Relaxed structures from a DFT study of one CO molecule in phosphosilicate glass with one P to eight Si (modelled as Si32P4O74)

They can include metastable forms, forms that only their symmetry keeps from distorting, and reference structures, such as a clean host or a free molecule. Many lattices were held, and may come from another functional. Learned potentials proposed many of the starting structures, and made any amorphous part.

A cell of the film with one added CO (1 C, 75 O, 4 P and 32 Si atoms), relaxed in r2SCAN+rVV10:
112
Lattice="12.0731 -0.0934 -0.0073 -0.094 11.4388 0.0469 -0.0072 0.0464 11.8446" pbc="T T T"
O 0.383 0.663 0.126
O 3.028 1.067 0.102
Si 4.08 5.969 0.165
O 5.573 1.675 0.29
O 1.321 3.091 0.345
Si 8.56 10.193 0.412
O 9.927 11.035 0.359
Si 7.143 1.417 0.451
O 7.565 4.833 0.467
O 7.324 11.239 0.544
Si 1.603 1.529 0.669
Si 1.434 4.632 0.743
O 4.023 9.89 0.748
O 9.984 2.747 0.8
P 6.939 6.108 0.78
O 2.991 5.039 0.897
O 5.408 6.044 1.125
O 8.597 9.249 1.732
O 7.636 2.174 1.81
O 7.587 6.816 2.03
O 6.045 8.855 2.054
Si 9.147 2.638 2.194
O 0.695 4.826 2.194
Si 4.649 9.623 2.19
O 1.586 1.273 2.256
O 0.736 7.392 2.373
Si 7.499 8.38 2.529
O 4.718 3.466 2.912
O 9.375 4.021 3.025
O 4.885 11.042 2.964
P 0.56 6.125 3.064
O 3.665 8.697 3.102
O 9.646 1.466 3.182
C 5.662 3.966 3.3
Si 1.117 0.371 3.485
O 1.793 10.411 3.602
O 11.534 11.33 3.588
O 11.226 5.847 3.728
O 7.702 8.538 4.125
Si 10.261 0.411 4.215
Si 10.297 4.591 4.22
O 1.625 5.85 4.199
Si 2.792 9.378 4.295
O 9.146 10.651 4.579
Si 5.035 11.142 4.577
O 1.533 1.307 4.732
O 11.318 3.466 4.804
O 4.8 1.241 4.983
O 6.529 10.754 5.006
Si 7.868 9.839 5.109
O 2.001 8.285 5.184
O 3.88 10.191 5.218
O 3.993 6.641 5.352
Si 2.359 6.716 5.364
O 9.37 5.089 5.456
O 10.596 1.102 5.648
Si 11.19 2.524 6.131
O 5.088 3.351 6.181
Si 1.684 1.417 6.306
P 4.669 1.868 6.411
O 6.078 5.693 6.631
Si 4.979 6.867 6.634
O 3.141 2.003 6.688
O 5.793 8.242 6.699
O 8.03 9.434 6.678
O 7.631 3.615 6.838
O 1.834 6.08 6.761
O 0.546 2.4 6.867
Si 9.06 4.367 6.88
O 1.456 11.32 6.924
Si 6.157 4.167 7.126
O 10.196 3.249 7.168
O 5.42 1.196 7.463
Si 6.855 8.96 7.703
O 4.027 6.846 7.952
O 9.052 5.424 8.09
O 3.478 10.546 8.072
Si 2.663 5.988 8.156
P 1.99 10.926 8.342
O 6.096 10.174 8.445
O 3.126 4.482 8.533
O 5.74 4.067 8.678
O 1.245 9.582 8.663
O 7.413 7.984 8.879
Si 4.702 10.477 9.179
O 1.904 0.538 9.299
O 11.372 5.635 9.298
O 1.808 6.594 9.36
Si 4.372 4.161 9.54
Si 9.784 5.433 9.534
O 4.832 0.298 10.108
O 4.291 9.193 10.095
Si 0.426 6.468 10.179
Si 0.599 9.428 10.192
O 4.047 2.803 10.286
O 9.594 4.029 10.286
O 9.211 6.725 10.332
O 11.493 10.424 10.25
O 10.515 1.524 10.401
Si 8.024 7.818 10.37
O -0.067 7.984 10.422
O 4.517 5.382 10.597
O 8.435 9.275 10.944
Si 11.144 0.222 11.146
Si 4.345 1.457 11.108
O 8.005 2.056 11.053
Si 9.52 2.637 11.076
O 1.86 9.538 11.2
Si 3.381 9.028 11.419
O 0.68 5.626 11.525
O 6.93 7.223 11.455
O 3.436 7.474 11.838

A cell of the film with one added CO (1 C, 75 O, 4 P and 32 Si atoms), relaxed in r2SCAN+rVV10:
112
Lattice="12.0731 -0.0934 -0.0073 -0.094 11.4388 0.0469 -0.0072 0.0464 11.8446" pbc="T T T"
O 3.037 1.067 0.096
O 0.393 0.628 0.185
Si 4.09 5.936 0.172
O 5.579 1.691 0.257
O 1.313 3.078 0.338
Si 8.545 10.196 0.413
O 9.912 11.04 0.366
Si 7.145 1.427 0.454
O 7.601 4.825 0.469
O 7.312 11.246 0.543
Si 1.616 1.522 0.68
Si 1.432 4.621 0.733
O 4.044 9.872 0.729
P 6.948 6.086 0.783
O 9.987 2.762 0.857
O 2.992 5.014 0.906
O 5.42 5.99 1.132
O 8.581 9.261 1.74
O 7.616 2.18 1.821
O 7.594 6.806 2.029
O 6.031 8.82 2.073
Si 9.118 2.646 2.232
O 0.679 4.828 2.176
Si 4.644 9.607 2.183
O 1.631 1.293 2.272
O 0.719 7.395 2.345
Si 7.498 8.371 2.532
P 0.541 6.131 3.041
O 4.893 11.025 2.953
O 9.326 4.029 3.068
O 3.631 8.701 3.082
O 9.602 1.476 3.229
O 11.624 -0.066 3.515
Si 1.12 0.397 3.49
O 1.784 10.431 3.626
O 11.203 5.857 3.701
O 7.719 8.532 4.126
Si 10.265 0.423 4.233
Si 10.283 4.611 4.231
O 1.599 5.86 4.183
Si 2.783 9.383 4.291
O 9.172 10.647 4.616
Si 5.045 11.129 4.566
O 1.519 1.33 4.744
O 11.313 3.488 4.804
O 4.794 1.229 4.957
O 6.542 10.749 4.997
Si 7.88 9.832 5.112
O 1.985 8.291 5.176
O 3.893 10.174 5.209
O 3.974 6.648 5.328
Si 2.341 6.721 5.347
O 9.382 5.126 5.479
O 10.636 1.113 5.658
Si 11.203 2.548 6.133
O 5.099 3.34 6.144
Si 1.684 1.439 6.315
P 4.678 1.86 6.385
O 6.063 5.685 6.59
Si 4.966 6.859 6.607
O 3.154 1.998 6.683
O 1.823 6.078 6.744
O 5.79 8.227 6.681
O 8.026 9.41 6.68
O 7.634 3.63 6.815
O 0.561 2.443 6.874
Si 9.061 4.379 6.889
O 1.434 11.346 6.941
Si 6.153 4.165 7.097
O 10.206 3.27 7.17
O 5.433 1.186 7.433
Si 6.844 8.935 7.697
O 8.488 0.944 7.85
O 4.022 6.835 7.93
O 9.033 5.413 8.119
Si 2.654 5.987 8.139
O 3.458 10.552 8.07
O 6.07 10.153 8.419
P 1.973 10.938 8.352
O 3.109 4.482 8.522
O 5.726 4.07 8.646
C 8.678 0.203 8.689
O 1.228 9.594 8.669
O 7.396 7.974 8.886
Si 4.685 10.456 9.169
O 1.899 0.543 9.319
O 11.369 5.646 9.288
O 1.805 6.608 9.34
Si 4.362 4.149 9.518
Si 9.785 5.437 9.552
O 4.835 0.273 10.102
O 4.28 9.165 10.075
O 4.044 2.776 10.239
Si 0.429 6.471 10.169
Si 0.599 9.426 10.204
O 9.625 4.042 10.327
O 9.209 6.73 10.342
O 11.502 10.431 10.278
Si 8.01 7.809 10.378
O -0.07 7.982 10.427
O 10.572 1.56 10.463
O 4.511 5.349 10.597
O 8.415 9.256 10.967
Si 4.348 1.447 11.086
O 8.039 2.063 11.076
Si 9.551 2.656 11.128
Si 11.155 0.222 11.183
O 1.869 9.514 11.204
Si 3.39 8.999 11.414
O 0.697 5.615 11.504
O 6.915 7.198 11.455
O 3.458 7.449 11.843

A cell of the film with one added CO (1 C, 75 O, 4 P and 32 Si atoms), relaxed in r2SCAN+rVV10:
112
Lattice="12.0731 -0.0934 -0.0073 -0.094 11.4388 0.0469 -0.0072 0.0464 11.8446" pbc="T T T"
O 0.365 0.66 0.136
O 3.009 1.069 0.102
Si 4.056 5.969 0.168
O 5.555 1.667 0.29
O 1.3 3.091 0.349
Si 8.543 10.187 0.414
O 9.909 11.031 0.365
Si 7.125 1.411 0.454
O 7.537 4.827 0.468
O 7.306 11.232 0.547
Si 1.585 1.53 0.674
Si 1.409 4.633 0.747
O 4.011 9.89 0.747
O 9.965 2.743 0.809
P 6.915 6.103 0.784
O 2.965 5.043 0.902
O 5.384 6.043 1.128
O 8.578 9.239 1.732
O 7.616 2.167 1.814
O 7.565 6.807 2.035
O 6.025 8.85 2.062
Si 9.125 2.634 2.201
O 0.669 4.827 2.198
Si 4.631 9.621 2.193
O 1.573 1.278 2.261
O 0.709 7.393 2.376
Si 7.48 8.373 2.532
O 4.645 3.396 2.867
O 9.353 4.017 3.03
O 4.87 11.04 2.967
P 0.533 6.127 3.067
O 3.641 8.698 3.101
O 9.621 1.464 3.193
C 5.581 3.9 3.267
Si 1.099 0.376 3.488
O 1.778 10.418 3.609
O 11.516 11.333 3.584
O 11.198 5.849 3.731
O 7.688 8.533 4.128
Si 10.244 0.408 4.219
Si 10.273 4.59 4.225
O 1.596 5.853 4.204
Si 2.773 9.379 4.297
O 9.134 10.644 4.587
Si 5.021 11.138 4.581
O 1.507 1.312 4.739
O 11.297 3.468 4.811
O 4.783 1.235 4.989
O 6.515 10.75 5.009
Si 7.853 9.833 5.113
O 1.977 8.289 5.186
O 3.867 10.184 5.221
O 3.966 6.646 5.352
Si 2.333 6.72 5.367
O 9.347 5.087 5.461
O 10.585 1.098 5.652
Si 11.17 2.523 6.135
O 5.061 3.347 6.187
Si 1.661 1.416 6.312
P 4.649 1.862 6.417
O 6.05 5.69 6.623
Si 4.955 6.867 6.633
O 3.122 1.991 6.694
O 5.773 8.24 6.7
O 8.012 9.426 6.682
O 7.606 3.612 6.836
O 1.81 6.083 6.764
O 0.526 2.402 6.875
Si 9.036 4.361 6.883
O 1.43 11.318 6.928
Si 6.133 4.167 7.125
O 10.169 3.241 7.17
O 5.403 1.193 7.468
Si 6.835 8.955 7.705
O 4.005 6.847 7.952
O 9.028 5.416 8.096
O 3.456 10.544 8.071
Si 2.642 5.987 8.158
P 1.969 10.924 8.344
O 6.076 10.171 8.445
O 3.108 4.481 8.531
O 5.722 4.074 8.679
O 1.226 9.579 8.667
O 7.389 7.98 8.883
Si 4.681 10.474 9.178
O 1.883 0.536 9.301
O 11.35 5.635 9.298
O 1.788 6.589 9.364
Si 4.354 4.161 9.54
Si 9.763 5.428 9.538
O 4.81 0.295 10.107
O 4.27 9.19 10.094
Si 0.404 6.466 10.181
Si 0.581 9.426 10.197
O 4.034 2.801 10.284
O 9.578 4.026 10.295
O 9.189 6.72 10.335
O 11.477 10.424 10.256
O 10.501 1.522 10.409
Si 8.003 7.814 10.373
O 11.987 7.889 10.419
O 4.492 5.38 10.6
O 8.419 9.271 10.944
Si 4.327 1.455 11.107
O 7.989 2.05 11.058
Si 9.504 2.633 11.085
Si 11.127 0.219 11.155
O 1.843 9.539 11.205
Si 3.364 9.028 11.421
O 0.654 5.624 11.528
O 6.911 7.222 11.461
O 3.414 7.475 11.841

A cell of the film with one added CO (1 C, 75 O, 4 P and 32 Si atoms), relaxed in r2SCAN+rVV10:
112
Lattice="12.0731 -0.0934 -0.0073 -0.094 11.4388 0.0469 -0.0072 0.0464 11.8446" pbc="T T T"
O 3.467 7.476 0.035
O 0.416 0.717 0.145
O 3.061 1.115 0.137
Si 4.106 6.018 0.212
O 5.608 1.711 0.329
O 1.357 3.142 0.383
Si 8.6 10.236 0.44
O 9.964 11.085 0.389
Si 7.18 1.457 0.484
O 7.588 4.881 0.495
O 7.362 11.279 0.576
Si 1.634 1.578 0.701
O 10.023 2.791 0.818
Si 1.466 4.682 0.785
P 6.97 6.159 0.81
O 4.058 9.936 0.783
O 3.021 5.091 0.954
O 5.44 6.103 1.162
O 7.682 2.213 1.84
O 8.641 9.29 1.759
O 7.623 6.863 2.06
O 6.087 8.91 2.083
Si 9.194 2.68 2.216
O 0.717 4.878 2.231
Si 4.69 9.673 2.224
O 1.607 1.318 2.286
O 0.769 7.445 2.411
Si 7.539 8.429 2.558
O 9.425 4.063 3.043
O 4.922 11.096 2.993
P 0.589 6.178 3.101
O 3.715 8.744 3.143
O 9.699 1.511 3.203
C 5.397 3.851 3.18
Si 1.151 0.407 3.514
O 1.835 10.45 3.615
O 11.57 11.358 3.628
O 6.304 4.329 3.672
O 11.255 5.902 3.767
Si 10.298 0.455 4.244
Si 10.332 4.636 4.248
O 1.654 5.902 4.236
O 7.74 8.585 4.155
Si 2.833 9.429 4.326
O 9.176 10.702 4.61
Si 5.07 11.203 4.606
O 1.571 1.338 4.764
O 11.358 3.518 4.837
O 4.848 1.306 5.009
O 6.56 10.801 5.036
Si 7.9 9.887 5.141
O 2.045 8.336 5.22
O 3.909 10.26 5.249
O 4.028 6.685 5.385
Si 2.395 6.765 5.399
O 9.391 5.122 5.477
O 10.629 1.153 5.675
Si 11.226 2.572 6.16
O 5.109 3.4 6.244
Si 1.716 1.451 6.337
P 4.704 1.91 6.448
O 3.176 2.027 6.722
O 6.113 5.739 6.668
Si 5.014 6.912 6.668
O 5.825 8.289 6.73
O 8.061 9.483 6.71
O 1.87 6.127 6.795
O 0.582 2.442 6.895
O 7.661 3.658 6.88
Si 9.091 4.409 6.908
O 1.479 11.358 6.962
O 10.229 3.294 7.197
Si 6.19 4.216 7.174
O 5.459 1.227 7.489
Si 6.887 9.006 7.735
O 4.063 6.889 7.987
O 9.093 5.474 8.112
O 3.51 10.592 8.105
Si 2.699 6.032 8.191
P 2.021 10.968 8.378
O 6.127 10.215 8.484
O 3.163 4.527 8.57
O 5.78 4.128 8.728
O 1.282 9.622 8.702
O 7.447 8.028 8.908
Si 4.732 10.519 9.214
O 1.935 0.582 9.334
O 11.407 5.676 9.334
O 1.841 6.639 9.392
Si 4.407 4.209 9.582
Si 9.817 5.477 9.56
O 4.864 0.341 10.143
O 4.314 9.237 10.129
Si 0.461 6.512 10.214
Si 0.632 9.471 10.229
O 4.091 2.846 10.321
O 9.617 4.071 10.305
O 11.525 10.468 10.28
O 10.544 1.566 10.419
O 9.243 6.767 10.36
Si 8.06 7.864 10.398
O -0.035 8.027 10.457
O 4.537 5.427 10.643
O 8.477 9.32 10.97
Si 4.381 1.499 11.145
O 8.036 2.097 11.083
Si 9.551 2.679 11.097
Si 11.177 0.27 11.17
O 1.888 9.587 11.243
O 6.965 7.275 11.486
Si 3.409 9.074 11.458
O 0.718 5.673 11.561

A cell of the film with one added CO (1 C, 75 O, 4 P and 32 Si atoms), relaxed in r2SCAN+rVV10:
112
Lattice="12.0731 -0.0934 -0.0073 -0.094 11.4388 0.0469 -0.0072 0.0464 11.8446" pbc="T T T"
O 0.321 0.633 0.099
O 2.966 1.038 0.079
Si 4.031 5.92 0.153
O 5.508 1.637 0.276
O 1.259 3.062 0.326
O 9.868 11.001 0.34
Si 7.08 1.388 0.441
O 7.54 4.808 0.439
Si 8.499 10.161 0.394
O 7.266 11.21 0.537
Si 1.54 1.498 0.646
Si 1.381 4.603 0.723
O 3.96 9.851 0.722
O 9.921 2.724 0.774
P 6.893 6.07 0.759
O 2.942 4.993 0.893
O 5.365 5.983 1.106
O 8.536 9.211 1.709
O 7.573 2.156 1.792
O 7.528 6.78 2.015
O 5.98 8.816 2.029
O 1.522 1.238 2.232
Si 9.083 2.624 2.168
O 0.629 4.805 2.166
Si 4.586 9.587 2.165
O 0.673 7.372 2.355
Si 7.435 8.347 2.507
O 4.822 11.01 2.93
O 9.312 4.011 2.995
P 0.502 6.102 3.041
O 3.601 8.668 3.083
O 9.59 1.465 3.165
Si 1.035 0.329 3.452
O 11.45 11.298 3.538
O 1.705 10.364 3.563
O 11.173 5.823 3.717
O 7.635 8.511 4.104
Si 10.19 0.388 4.184
Si 10.237 4.566 4.196
O 1.576 5.822 4.167
Si 2.716 9.352 4.266
O 9.043 10.653 4.533
Si 4.957 11.124 4.543
O 1.45 1.256 4.706
O 11.253 3.435 4.776
O 4.734 1.234 4.923
O 6.439 10.717 4.992
Si 7.789 9.82 5.081
O 1.939 8.254 5.163
O 3.789 10.189 5.185
O 3.941 6.624 5.324
Si 2.309 6.685 5.335
O 9.309 5.062 5.431
O 10.541 1.065 5.62
Si 11.127 2.49 6.102
O 5.028 3.338 6.135
Si 1.62 1.386 6.276
C 11.097 8.722 6.258
P 4.606 1.853 6.355
O 3.078 1.984 6.634
O 6.025 5.67 6.601
Si 4.924 6.842 6.61
O 1.785 6.04 6.727
O 5.733 8.219 6.682
O 7.969 9.413 6.651
O 0.484 2.373 6.839
O 7.569 3.588 6.808
Si 9 4.337 6.855
O 1.399 11.297 6.913
O 11.111 7.831 6.964
O 10.13 3.213 7.138
Si 6.095 4.142 7.093
O 5.356 1.171 7.402
Si 6.799 8.935 7.682
O 3.972 6.807 7.927
O 8.996 5.394 8.065
Si 2.605 5.953 8.127
O 3.423 10.517 8.054
P 1.937 10.902 8.328
O 6.041 10.148 8.428
O 3.06 4.448 8.513
O 5.674 4.039 8.643
O 1.19 9.558 8.644
O 7.36 7.959 8.855
Si 4.644 10.439 9.162
O 1.854 0.511 9.289
O 11.315 5.581 9.29
O 1.744 6.571 9.321
Si 4.311 4.124 9.513
Si 9.723 5.398 9.511
O 4.776 0.26 10.09
O 4.231 9.151 10.071
Si 0.369 6.434 10.15
Si 0.539 9.391 10.17
O 11.435 10.391 10.229
O 3.996 2.763 10.257
O 9.518 3.991 10.254
O 9.153 6.694 10.306
Si 7.968 7.788 10.349
O 10.448 1.489 10.38
O 11.938 7.855 10.38
O 4.455 5.338 10.578
O 8.374 9.246 10.922
O 7.938 2.019 11.037
Si 11.081 0.189 11.124
Si 4.286 1.421 11.087
Si 9.452 2.603 11.053
O 1.8 9.485 11.18
O 6.875 7.192 11.437
Si 3.323 8.98 11.397
O 0.647 5.606 11.5
O 3.391 7.429 11.825

A cell of the film with one added CO (1 C, 75 O, 4 P and 32 Si atoms), relaxed in r2SCAN+rVV10:
112
Lattice="11.4814 -0.0971 -0.2241 -0.0976 11.6864 0.1578 -0.2229 0.1594 11.5289" pbc="T T T"
O 10.408 3.474 -0.131
Si 5.224 1.029 -0.022
O 9.053 8.355 0.007
Si 3.528 8.207 0.226
O 7.813 3.574 0.311
Si 11.267 2.225 0.383
O 10.254 0.948 0.533
Si 9.209 4.385 0.463
O 8.341 10.871 0.872
O 2.176 0.172 1.052
P 5.902 7.107 1.102
O 3.099 9.454 1.122
O 1.573 4.855 1.22
O 4.333 7.144 1.192
O 6.522 8.426 1.17
O 0.375 8.277 1.364
O 5.501 1.044 1.575
O 10.618 10.437 1.599
P 9.528 11.549 1.658
O 9.506 4.786 1.983
O 0.423 2.715 2.071
Si 2.602 10.618 2.106
O 6.385 6.184 2.249
P 1.478 3.876 2.287
Si 0.031 9.362 2.498
O 2.788 3.052 2.562
O 9.253 0.379 2.805
O 5.269 3.949 2.877
Si 5.094 0.443 3.026
O 1.392 10.063 3.016
O 3.798 11.062 3.065
Si 6.216 5.115 3.472
O 10.724 8.568 3.458
Si 4.052 3.152 3.588
Si 9.239 4.842 3.57
O 1.062 4.475 3.675
O 7.675 4.577 3.855
O 6.205 11.364 3.905
O 4.555 1.671 3.95
O 9.641 6.292 4.138
O 10.144 3.708 4.276
Si 10.613 7.474 4.631
O 5.517 5.725 4.806
Si 0.231 3.73 4.875
O 3.584 3.998 4.879
O 0.781 2.212 4.977
O 3.098 6.676 5.138
O 8.018 9.863 5.172
O 0.554 6.972 5.288
Si 7.014 11.127 5.262
Si 4.069 5.434 5.497
O 7.783 0.826 5.556
O 10.006 8.242 5.901
O 1.93 9.031 5.896
O 10.339 0.908 5.979
Si 1.936 7.414 6.002
Si 0.442 1.285 6.276
O 0.47 4.441 6.309
O 1.16 11.595 6.295
Si 8.645 8.954 6.362
O 6.022 10.75 6.517
Si 8.906 1.368 6.561
O 3.616 10.905 6.669
O 8.754 2.957 6.766
O 7.613 7.777 6.791
Si 2.072 10.363 6.777
O 4.01 5.198 7.099
O 4.683 8.64 7.137
P 4.832 10.088 7.239
O 5.458 2.155 7.424
C 4.332 2.115 7.585
O 0.78 2.199 7.598
O 2.075 6.909 7.55
O 9.019 9.894 7.607
O 8.407 5.365 7.673
Si 0.543 3.805 7.819
O 8.799 0.702 8.046
Si 8.979 3.905 8.061
Si 7.711 6.777 8.053
Si 2.905 5.672 8.219
O 10.593 3.961 8.347
O 1.755 9.987 8.317
O 1.803 4.511 8.562
Si 9.488 11.041 8.624
O 11.09 11.284 8.568
O 6.258 6.545 8.699
O 4.964 10.634 8.701
O 8.654 7.534 9.124
O 8.127 3.3 9.313
O 3.807 6.009 9.537
Si 0.93 10.751 9.475
O 1.991 0.209 9.916
Si 5.391 5.848 9.855
O 5.756 4.284 9.952
O 9.188 10.651 10.136
Si 5.211 10.136 10.234
Si 6.936 3.284 10.418
O 10.909 7.249 10.404
O 6.775 9.82 10.36
Si 9.304 7.298 10.568
O 4.272 8.857 10.55
O 6.211 1.861 10.674
O 0.514 9.746 10.655
O 8.815 5.874 11.111
Si 2.093 1.175 11.202
O 3.554 1.889 11.19
O 0.807 2.17 11.154
O 1.999 7.647 11.162
Si 8.163 9.945 11.158
O 4.784 11.333 11.209
O 5.892 6.477 11.296
Si 0.525 8.276 11.331

A cell of the film with one added CO (1 C, 75 O, 4 P and 32 Si atoms), relaxed in r2SCAN+rVV10:
112
Lattice="11.4814 -0.0971 -0.2241 -0.0976 11.6864 0.1578 -0.2229 0.1594 11.5289" pbc="T T T"
O 10.41 3.475 -0.131
Si 5.235 1.038 -0.041
O 9.04 8.374 0.025
Si 3.524 8.201 0.193
O 7.818 3.577 0.308
Si 11.271 2.225 0.378
O 10.264 0.943 0.523
Si 9.215 4.386 0.472
O 8.339 10.883 0.891
O 2.164 0.154 1.018
O 4.318 7.097 1.12
P 5.887 7.093 1.079
O 3.119 9.443 1.108
O 1.592 4.836 1.226
O 6.483 8.422 1.176
O 0.37 8.302 1.355
O 5.547 1.058 1.55
O 10.61 10.454 1.651
P 9.526 11.57 1.67
O 9.51 4.765 1.997
O 0.419 2.706 2.071
Si 2.618 10.617 2.079
O 6.356 6.175 2.24
P 1.481 3.857 2.293
Si 0.046 9.373 2.508
O 2.781 3.019 2.574
O 9.241 0.434 2.801
O 5.248 3.95 2.87
Si 5.129 0.456 2.995
O 1.417 10.067 3.008
O 3.814 11.105 3.013
Si 6.197 5.108 3.47
O 10.763 8.561 3.472
Si 4.051 3.132 3.591
Si 9.229 4.849 3.58
O 1.062 4.46 3.678
O 4.45 8.471 3.706
O 4.594 1.665 3.94
O 7.662 4.584 3.852
O 6.237 11.368 3.877
O 9.616 6.31 4.133
C 5.471 8.567 4.196
O 10.14 3.731 4.307
Si 10.609 7.471 4.641
O 5.492 5.692 4.816
Si 0.231 3.723 4.882
O 3.577 3.948 4.897
O 0.756 2.195 4.97
O 3.057 6.602 5.176
O 8.086 9.93 5.202
O 0.528 6.936 5.32
Si 7.021 11.142 5.254
Si 4.052 5.379 5.523
O 7.744 0.86 5.569
O 10.014 8.249 5.909
O 1.92 8.991 5.915
O 10.318 0.903 5.982
Si 1.913 7.372 6.031
Si 0.425 1.263 6.266
O 0.501 4.42 6.316
O 1.134 11.566 6.281
Si 8.663 8.975 6.378
O 6.005 10.74 6.481
Si 8.889 1.376 6.564
O 3.595 10.892 6.663
O 8.748 2.966 6.771
O 7.621 7.801 6.795
Si 2.054 10.341 6.772
O 4.008 5.154 7.125
O 4.673 8.636 7.124
P 4.823 10.086 7.223
O 0.792 2.172 7.588
O 2.065 6.877 7.582
O 9.042 9.882 7.646
O 8.439 5.387 7.672
Si 0.556 3.779 7.823
O 8.78 0.702 8.046
Si 7.709 6.787 8.048
Si 8.992 3.918 8.06
Si 2.906 5.641 8.241
O 10.605 3.944 8.343
O 1.736 9.989 8.318
O 1.813 4.471 8.584
Si 9.487 11.056 8.64
O 11.086 11.319 8.577
O 6.246 6.522 8.662
O 4.978 10.631 8.681
O 8.609 7.542 9.153
O 8.137 3.321 9.311
Si 0.93 10.779 9.472
O 3.809 6.001 9.553
Si 5.398 5.843 9.843
O 2.005 0.239 9.886
O 5.76 4.28 9.953
Si 5.21 10.144 10.22
O 9.189 10.677 10.156
Si 6.945 3.288 10.414
O 10.89 7.298 10.387
O 6.774 9.84 10.373
O 4.271 8.862 10.524
O 6.224 1.86 10.649
Si 9.288 7.317 10.583
O 0.514 9.792 10.666
O 0.813 2.18 11.148
O 8.835 5.888 11.142
O 1.979 7.67 11.129
Si 2.1 1.184 11.19
O 3.561 1.901 11.198
Si 8.161 9.966 11.171
O 4.771 11.345 11.187
O 5.931 6.484 11.27
Si 0.514 8.312 11.32

A cell of the film with one added CO (1 C, 75 O, 4 P and 32 Si atoms), relaxed in r2SCAN+rVV10:
112
Lattice="11.4814 -0.0971 -0.2241 -0.0976 11.6864 0.1578 -0.2229 0.1594 11.5289" pbc="T T T"
Si 5.237 1.007 -0.066
O 10.381 3.397 -0.068
O 9.049 8.297 0.028
Si 3.566 8.092 0.069
O 7.791 3.599 0.332
Si 11.264 2.201 0.52
Si 9.214 4.368 0.49
O 10.275 0.92 0.718
O 8.395 10.804 0.92
O 2.277 0.028 1.01
O 4.345 6.987 1.015
P 5.916 7.076 1.044
O 3.213 9.327 1.002
O 6.437 8.431 1.188
O 1.419 5.007 1.335
O 0.361 8.137 1.284
O 5.559 1.016 1.518
O 10.702 10.354 1.571
P 9.581 11.43 1.752
O 9.492 4.791 2.01
Si 2.741 10.457 2.019
O 0.383 2.814 2.188
O 6.395 6.148 2.189
P 1.419 3.997 2.378
Si 0.106 9.24 2.424
O 2.765 3.207 2.542
O 9.272 0.142 2.928
O 5.288 3.94 2.877
O 1.542 9.813 2.894
Si 5.129 0.422 2.962
O 3.954 10.916 2.957
O 10.787 8.529 3.418
C 0.856 0.482 3.485
Si 6.21 5.13 3.458
Si 4.043 3.166 3.562
Si 9.231 4.877 3.598
O 1.955 0.69 3.686
O 4.498 1.649 3.828
O 1.062 4.538 3.807
O 7.668 4.62 3.882
O 6.277 11.463 3.887
O 9.649 6.322 4.167
O 10.131 3.759 4.339
Si 10.64 7.499 4.638
O 5.494 5.762 4.773
O 3.611 3.996 4.882
Si 0.198 3.835 5.012
O 3.097 6.707 5.15
O 0.756 2.341 5.206
O 8.051 9.911 5.167
Si 7.063 11.186 5.243
O 0.573 7.008 5.328
Si 4.06 5.45 5.493
O 7.818 0.871 5.608
O 10.038 8.312 5.882
O 1.921 9.101 5.923
Si 1.956 7.476 6.021
O 10.366 0.897 6.094
Si 8.662 8.988 6.348
O 0.398 4.559 6.443
Si 0.443 1.361 6.467
O 6.031 10.788 6.455
O 1.206 11.699 6.482
Si 8.928 1.374 6.645
O 7.642 7.791 6.748
O 3.636 10.945 6.7
O 8.833 2.966 6.844
Si 2.098 10.409 6.845
O 3.986 5.214 7.097
O 4.707 8.666 7.06
P 4.87 10.111 7.198
O 8.43 5.388 7.639
O 2.111 6.983 7.572
O 8.999 9.896 7.628
O 0.739 2.296 7.779
Si 0.519 3.914 7.947
Si 7.706 6.787 8.006
O 8.791 0.692 8.121
Si 8.995 3.955 8.116
Si 2.925 5.735 8.236
O 1.798 9.98 8.375
O 10.584 4.069 8.489
O 1.808 4.608 8.641
O 6.239 6.503 8.596
O 11.092 11.252 8.584
O 5.065 10.618 8.663
Si 9.488 11.02 8.66
O 8.574 7.534 9.139
O 8.113 3.352 9.338
O 3.844 6.061 9.546
Si 0.944 10.758 9.503
Si 5.43 5.864 9.82
O 1.958 0.274 9.894
O 5.737 4.292 9.968
Si 5.247 10.111 10.198
O 9.228 10.603 10.172
O 10.895 7.301 10.255
Si 6.922 3.301 10.437
O 4.324 8.8 10.429
O 6.806 9.815 10.396
Si 9.304 7.279 10.54
O 6.219 1.861 10.639
O 0.568 9.764 10.704
O 1.998 7.597 11.017
O 8.91 5.834 11.095
O 4.772 11.316 11.145
Si 2.113 1.146 11.239
O 3.563 1.88 11.202
O 6.036 6.526 11.214
Si 8.194 9.907 11.191
O 0.828 2.136 11.33
Si 0.537 8.239 11.251
